Relaxed structures: amorphous Ge25Ga15Si10S50

A learned potential made each cell by melting and quenching, and set its density. DFT then relaxed only the atoms.

A cell of the glass (12 Ga, 20 Ge, 40 S and 8 Si atoms), relaxed in r2SCAN-D3:
80
Lattice="12.5492 0 0 0 12.5492 0 0 0 12.5492" pbc="T T T"
S 10.579 2.471 0.102
Ge 3.24 2.026 0.223
Si 4.813 11.648 0.232
Ge 6.699 8.69 0.266
S 6.959 2.98 0.747
Ga 8.961 3.896 0.669
Si 1.127 6.135 0.718
Si 12.403 3.224 0.842
Ge 3.819 4.408 0.831
Ge 12.151 9.053 0.973
S 1.122 1.598 1.226
S 5.222 9.907 1.407
S 11.814 6.759 1.491
S 4.404 0.656 1.639
Ga 10.093 11.98 1.639
Ge 6.043 4.787 1.752
Ge 7.687 6.893 1.76
S 9.925 9.509 1.967
S 2.331 5.318 2.294
S 9.465 4.675 2.808
S 8.289 0.16 2.952
Ge 11.686 4.113 3.013
S 0.667 9.196 3.209
Ge 1.72 11.349 3.23
Ge 12.013 12.442 3.168
S 5.908 3.591 3.84
Ga 11.062 9.153 3.921
S 11.281 1.985 4.113
Ge 8.371 2.902 4.194
Ge 0.004 5.697 4.81
Si 8.778 11.964 4.873
S 10.804 11.189 5.006
S 10.879 7.303 5.293
S 7.43 10.347 5.337
S 5.392 6.709 5.422
S 2.039 2.62 5.515
Si 6.064 4.74 5.635
Ge 8.442 6.994 5.647
S 4.169 9.906 5.621
Ga 2.03 11.161 5.678
S 5.256 0.696 6.058
Ga 12.408 2.312 6.079
S 8.155 4.635 6.198
Si 5.703 11.233 6.255
S 8.57 0.913 6.383
Ge 1.837 4.789 6.575
Ga 2.957 0.691 6.665
S 11.946 4.432 6.806
S 4.843 3.685 7.037
S 11.999 0.537 7.433
Ge 5.476 7.214 7.727
Ga 3.96 9.184 7.925
Ge 1.643 10.128 7.903
S 9.757 10.44 8.127
Ga 9.833 0.227 8.151
Ge 7.892 7.431 8.201
S 5.837 10.863 8.464
S 0.11 8.601 8.561
Si 4.908 5.073 8.658
S 2.299 1.458 8.933
Ga 0.956 12.179 9.029
Ge 7.791 9.66 9.169
S 3.019 5.141 9.557
Ge 6.193 0.703 9.707
Si 11.241 9.703 9.657
S 6.392 4.253 9.985
S 9.328 1.118 10.1
Ge 7.343 6.237 10.372
Ga 3.822 0.913 10.576
S 12.057 11.367 10.752
S 10.183 8.434 10.902
S 5.534 7.559 11.01
S 3.277 11.327 11.387
Ge 8.335 10.143 11.488
Ga 3.685 6.074 11.563
Ga 9.889 12.14 11.706
S 6.649 12.177 11.745
S 0.633 4.531 11.915
S 2.099 7.619 12.144
S 8.71 6.048 12.276

A cell of the glass (12 Ga, 20 Ge, 40 S and 8 Si atoms), relaxed in r2SCAN-D3:
80
Lattice="12.5492 0 0 0 12.5492 0 0 0 12.5492" pbc="T T T"
Ge 2.042 3.724 0.276
Si 7.589 9.216 0.506
Si 0.225 2.094 0.666
Ge 0.588 7.496 0.699
S 5.881 8.111 1.113
Ga 8.881 6.04 1.175
S 9.399 8.324 1.162
S 0.788 0.107 1.342
Ge 11.595 11.192 1.316
S 7.41 11.279 1.283
S 9.238 1.925 1.369
S 2.629 7.16 1.666
Ga 9.489 12.248 1.935
S 10.927 5.001 2.14
Si 11.023 2.759 2.151
Ge 3.595 4.935 2.178
Ga 12.209 8.974 2.646
S 4.724 2.116 2.806
S 4.206 10.661 2.811
S 7.504 5.666 2.94
Si 6.435 7.483 3.126
Ga 3.322 8.611 3.381
Ga 6.453 10.762 3.365
S 1.9 3.847 3.742
S 9.496 11.697 4.147
S 11.563 2.246 4.157
S 4.668 6.988 4.224
S 7.461 8.957 4.224
S 1.367 9.601 4.159
Si 3.322 2.327 4.41
S 8.185 2.83 4.534
Ga 11.072 5.489 4.475
S 11.189 7.844 4.585
Ga 6.041 2.012 4.707
S 2.197 0.603 4.822
Ga 9.717 1.169 4.964
Ga 3.883 11.655 4.956
S 6.168 12.263 5.114
Ge 0.684 4.805 5.561
Ga 0.649 8.177 5.816
Ge 9.243 4.453 5.886
S 4.512 2.982 6.039
S 2.004 6.461 6.197
S 7.613 5.869 6.435
S 3.531 9.998 6.393
S 9.585 1.014 7.268
Ge 10.956 11.534 7.711
Ge 10.295 3.119 7.801
Ge 0.184 3.739 7.818
Ge 5.351 10.118 7.845
S 8.965 10.234 7.988
S 0.37 8.984 8.087
Si 7.056 5.16 8.358
S 5.297 12.44 8.43
Ge 10.925 7.598 8.494
S 1.701 0.012 8.573
S 6.974 3.048 8.7
S 5.061 5.685 8.806
Ge 1.281 2.117 9.316
Si 3.57 12.102 9.548
Ge 11.897 5.427 9.618
S 8.308 6.251 9.722
Ga 1.977 8.507 9.747
S 3.798 9.941 9.845
Ge 5.288 3.797 10.049
Si 8.893 10.13 10.086
Ge 10.245 3.691 10.238
Ge 11.179 12.302 10.229
S 2.644 6.457 10.379
S 10.506 8.704 10.635
Ge 3.154 2.651 10.825
Ge 11.902 1.949 10.913
S 7.129 9.301 10.957
S 9.062 12.04 10.981
Ga 11.956 10.345 11.445
S 3.662 0.538 11.453
Ge 8.409 4.857 11.524
Ge 0.917 5.6 11.535
S 1.333 9.3 11.886
S 6.355 4.065 12.015

A cell of the glass (12 Ga, 20 Ge, 40 S and 8 Si atoms), relaxed in r2SCAN-D3:
80
Lattice="12.5492 0 0 0 12.5492 0 0 0 12.5492" pbc="T T T"
Ga 2.883 9.764 0.107
S 6.157 0.656 0.23
Ge 11.283 9.422 0.361
Ge 8.603 5.456 0.504
Ge 11.119 4.928 0.629
Ga 0.317 12.251 0.977
S 1.577 5.216 1.109
S 8.686 10.831 1.197
S 0.058 1.83 1.587
S 7.809 3.576 1.56
S 11.159 7.195 1.587
Ge 7.715 0.663 1.83
Si 5.608 8.718 1.925
Ge 1.116 7.39 1.966
S 3.869 9.898 2.156
Ge 8.936 6.892 2.524
S 5.424 6.707 2.642
S 0.062 10.531 2.64
Ge 7.892 9.276 2.666
S 3.27 3.044 2.948
Si 1.343 2.142 3.211
S 5.68 0.788 3.949
S 2.051 0.338 4.14
S 0.143 3.614 4.317
Si 3.773 1.588 4.415
Ge 10.269 3.016 4.357
Si 11.472 10.166 4.439
S 2.572 5.954 4.522
Si 4.546 6.745 4.609
Ge 9.329 5.537 4.664
Ge 8.968 10.002 4.75
S 12.407 8.321 4.982
S 8.658 12.271 5.239
S 4.641 8.737 5.382
S 5.589 5.249 5.626
S 12.107 11.631 5.926
Ga 6.55 0.529 6.01
Ga 10.95 6.813 5.968
Ga 1.719 6.938 6.323
S 3.695 2.366 6.398
Ge 7.601 6.017 6.426
Ge 7.907 8.635 6.572
Ge 0.42 3.233 6.695
Ga 10.274 0.217 6.826
S 10.564 2.51 6.798
S 5.166 11.54 6.951
Ge 3.095 8.814 7.102
S 7.242 2.334 7.168
S 0.045 5.668 7.227
Ga 1.33 10.633 7.295
S 9.861 8.001 7.719
Ga 3.818 0.663 7.903
Ge 6.644 10.109 8.293
S 1.634 0.098 8.472
S 5.014 4.46 8.788
Ge 4.86 8.404 8.897
S 9.945 11.751 8.853
Si 6.292 2.588 9.043
Ge 6.541 6.359 9.045
Ga 10.713 9.596 9.128
S 0.461 9.599 9.243
S 4.833 1.271 9.803
Ge 7.697 11.907 9.79
S 7.819 3.016 10.404
S 2.722 6.36 10.493
Ga 0.845 11.592 10.47
Si 3.804 4.547 10.596
S 2.2 3.21 10.898
S 11.849 5.356 10.995
S 9.89 8.639 11.008
S 4.547 9.53 11.043
Ga 8.089 10.09 11.509
Si 1.294 5.101 11.56
Ge 6.679 6.167 11.59
S 11.54 12.028 11.686
Ge 6.282 8.534 12.189
S 2.305 11.96 12.242
S 1.035 8.482 12.336
Ga 6.642 2.807 12.356
S 5.039 4.578 12.36

A cell of the glass (12 Ga, 20 Ge, 40 S and 8 Si atoms), relaxed in r2SCAN-D3:
80
Lattice="12.5492 0 0 0 12.5492 0 0 0 12.5492" pbc="T T T"
Ga 2.524 5.524 0.338
Ga 6.481 11.97 0.33
Ge 6.576 9.536 0.42
Ge 3.32 11.519 0.727
Ge 9.913 11.673 0.905
Ge 4.106 9.166 1.088
S 4.538 6.18 1.255
S 9.214 2.647 1.448
Ga 6.229 4.672 1.426
S 12.204 11.119 1.422
S 9.911 7.471 1.474
Ge 8.747 9.473 1.663
Ge 1.958 2.501 2.277
S 1.546 5.854 2.506
S 7.06 12.363 2.532
S 2.724 0.142 2.623
Si 7.787 1.761 2.774
S 5.91 2.903 2.895
S 7.14 6.07 3.04
Si 9.24 6.566 3.228
Ga 0.54 12.258 3.206
S 12.357 1.877 3.308
Ga 3.544 6.657 3.391
S 10.554 4.842 3.489
Ge 3.941 9.126 3.666
Ge 8.679 9.887 4.225
Ga 0.106 5.8 4.396
Ga 2.756 3.183 4.544
S 8.8 1.612 4.609
Ga 6.323 4.505 4.635
Ge 6.17 9.591 4.659
S 4.155 5.109 5.038
S 9.058 7.669 4.998
S 0.546 11.221 5.175
Ge 9.997 3.487 5.331
Ge 11.921 7.922 5.441
Ge 2.655 10.409 5.454
Ge 12.195 2.135 5.734
S 0.93 4.08 5.788
S 3.834 1.709 6.044
S 6.062 11.486 6.032
Ge 7.934 4.281 6.462
Ge 1.433 8.576 6.731
S 5.856 7.838 6.906
Ge 3.911 12.022 6.946
S 11.176 6.578 7.238
S 9.153 9.603 7.632
Ge 7.462 6.348 7.79
Ga 7.596 11.175 7.769
S 8.897 0.596 7.941
Ga 7.375 2.357 7.903
Ge 3.723 3.069 8.022
S 2.609 6.64 8.07
S 0.327 9.476 8.515
Si 4.659 7.131 8.584
Si 11.896 7.619 8.928
S 5.546 1.905 9.039
S 5.765 5.395 9.021
Ge 8.502 8.15 9.192
S 2.189 1.524 9.269
S 0.38 4.335 9.636
Si 1.103 6.336 9.793
S 6.579 11.085 9.765
Ge 3.861 12.369 9.984
Ga 9.507 0.752 10.181
S 4.583 8.411 10.257
S 9.685 3.037 10.429
S 10.331 7.678 10.417
Si 6.634 9.116 10.557
Si 1.508 2.901 10.774
S 10.716 11.559 10.988
S 7.595 0.898 11.449
S 1.961 11.181 11.41
S 3.203 3.74 11.699
S 1.575 7.144 11.664
S 6.977 4.395 11.932
Ga 0.128 12.321 11.998
S 0.098 2.016 12.094
Si 8.336 2.805 12.052
S 4.557 0.625 12.378

A cell of the glass (12 Ga, 20 Ge, 40 S and 8 Si atoms), relaxed in r2SCAN-D3:
80
Lattice="12.5492 0 0 0 12.5492 0 0 0 12.5492" pbc="T T T"
Ge 6.644 7.422 0.025
S 2.816 6.671 0.093
Si 6.081 9.699 0.445
Ga 1.303 4.943 0.484
Ga 11.19 1.853 0.668
Si 7.878 0.081 1.048
Ge 6.136 3.866 0.985
S 8.004 10.493 1.13
S 8.494 4.587 1.159
S 11.753 5.402 1.38
Ge 10.848 7.713 1.361
S 11.53 11.048 1.363
Si 1.105 10.683 1.472
Ge 8.409 6.838 1.687
S 2.342 3.297 1.751
S 4.54 9.825 1.894
S 6.09 0.726 2.097
Ga 3.213 7.937 2.051
S 9.467 1 2.151
S 2.091 12.427 2.207
Ge 0.633 1.655 2.296
S 1.295 8.953 2.688
Ge 7.432 2.472 3.354
S 4.124 6.351 3.389
Ga 3.131 4.351 3.741
Ge 6.061 11.795 4.146
Ge 7.853 7.039 4.212
S 8.131 9.258 4.24
Ga 0.338 1.979 4.75
S 5.119 3.595 4.746
S 4.106 0.51 5.046
S 10.596 2.679 5.01
S 10.37 6.394 4.963
S 7.391 0.938 5.228
S 1.386 4.079 5.209
S 4.819 8.802 5.637
Ge 2.596 11.344 5.807
S 10.225 11.366 5.777
Ge 5.679 6.605 5.862
Ga 9.488 0.936 6.098
Si 4.42 2.255 6.272
Ga 10.135 4.515 6.295
Ga 8.553 9.834 6.351
Ge 0.735 0.277 6.498
S 0.011 8.8 6.513
S 7.915 4.254 6.69
Si 11.007 7.449 6.795
Ga 2.485 3.428 7.199
Si 4.887 9.689 7.506
Ge 11.76 10.943 7.563
S 9.325 8.266 7.761
S 11.466 5.554 7.91
S 6.854 10.724 7.858
S 5.798 1.79 7.98
S 3.412 11.07 7.99
S 0.702 2.14 8.053
Si 7.785 2.819 8.234
S 2.872 5.4 8.243
S 9.334 1.409 8.297
Ge 6.375 6.452 8.485
S 4.889 8.273 9.146
Ge 4.652 4.923 9.587
Ge 6.748 9.517 9.917
Ga 4.666 2.487 10.037
S 7.863 3.834 10.105
Ga 1.098 1.901 10.305
Ga 11.366 5.642 10.423
Ge 7.985 7.382 10.485
S 10.719 9.955 10.563
S 3.076 1.165 10.905
S 0.794 4.203 10.909
S 11.748 0.639 11.188
S 5.497 10.815 11.265
Ge 10.395 7.81 11.395
Ge 6.602 2.482 11.496
S 8.007 0.702 11.591
Si 12.009 11.062 11.834
S 1.469 10.387 11.907
Ge 4.925 5.669 12.05
Ge 10.433 4.165 12.359

A cell of the glass (12 Ga, 20 Ge, 40 S and 8 Si atoms), relaxed in r2SCAN-D3:
80
Lattice="12.5492 0 0 0 12.5492 0 0 0 12.5492" pbc="T T T"
S 7.995 1.81 0.188
S 12.126 11.279 0.633
S 5.564 8.547 0.848
Ge 10.31 2.32 0.866
S 11.653 7.327 0.915
S 0.88 4.67 0.974
S 2.395 0.643 1.434
Si 7.19 1.369 2.044
S 7.398 5.91 1.993
S 2.582 7.283 2.048
S 6.496 11.825 2.114
Si 0.61 6.467 2.235
S 8.784 9.025 2.219
Ge 2.849 10.887 2.166
S 5.412 2.522 2.408
Si 6.9 7.935 2.404
S 9.969 3.289 3.047
Ge 0.71 1.057 3.108
Ga 8.153 10.895 3.409
S 9.921 12.335 3.627
Si 8.795 1.714 3.708
Ge 5.565 5.281 3.692
S 0.919 11.069 3.661
Ga 4.54 1.393 4.147
S 2.486 2.403 4.146
S 4.146 11.641 4.146
S 0.161 6.107 4.21
S 5.836 7.98 4.236
Ge 11.703 8.102 5.134
Si 2.355 11.154 5.262
S 8.676 6.295 5.565
S 7.905 10.442 5.618
S 6.05 1.054 5.863
Ge 7.983 2.345 5.867
Ge 6.987 4.668 5.916
Ge 10.219 11.309 5.925
Ga 7.402 8.187 6.027
S 12.266 3.119 6.119
S 2.936 9.357 6.086
Ga 1.744 2.278 6.298
S 1.429 12.531 6.59
Ge 10.654 6.708 6.9
Ga 0.931 8.499 6.859
Ge 9.509 0.881 7.219
S 3.452 3.08 7.529
S 1.805 6.473 7.749
Ga 4.938 1.391 7.898
Ge 11.257 2.472 8.044
S 6.323 8.03 8
S 9.896 8.532 8.169
Ge 6.121 4.831 8.422
Ga 10.485 4.784 8.531
S 0.373 10.09 8.5
S 4.227 11.901 8.635
S 8.628 12.214 8.89
Ga 1.827 11.969 8.99
Ga 8.155 7.486 9.17
S 6.326 2.44 9.313
S 8.317 5.207 9.4
Ge 12.36 0.831 9.565
Si 1.64 6.43 9.791
Ge 2.522 2.887 9.913
Ge 11.724 8.808 10.07
S 12.276 5.406 10.304
Ge 9.991 0.532 10.549
S 3.215 5.264 10.711
Ga 4.591 12.475 10.965
S 1.804 8.118 11.053
Ge 4.848 2.404 11.227
Ge 10.747 10.853 11.349
S 2.471 11.327 11.301
S 8.451 7.781 11.507
S 0.505 1.812 11.554
S 9.944 4.417 12.345
Ge 6.494 6.557 12.269
Ga 6.273 10.871 12.308
Si 11.723 5.451 12.416
Ge 8.625 9.933 12.413
Si 1.1 12.524 12.394
Ga 2.497 6.526 12.505
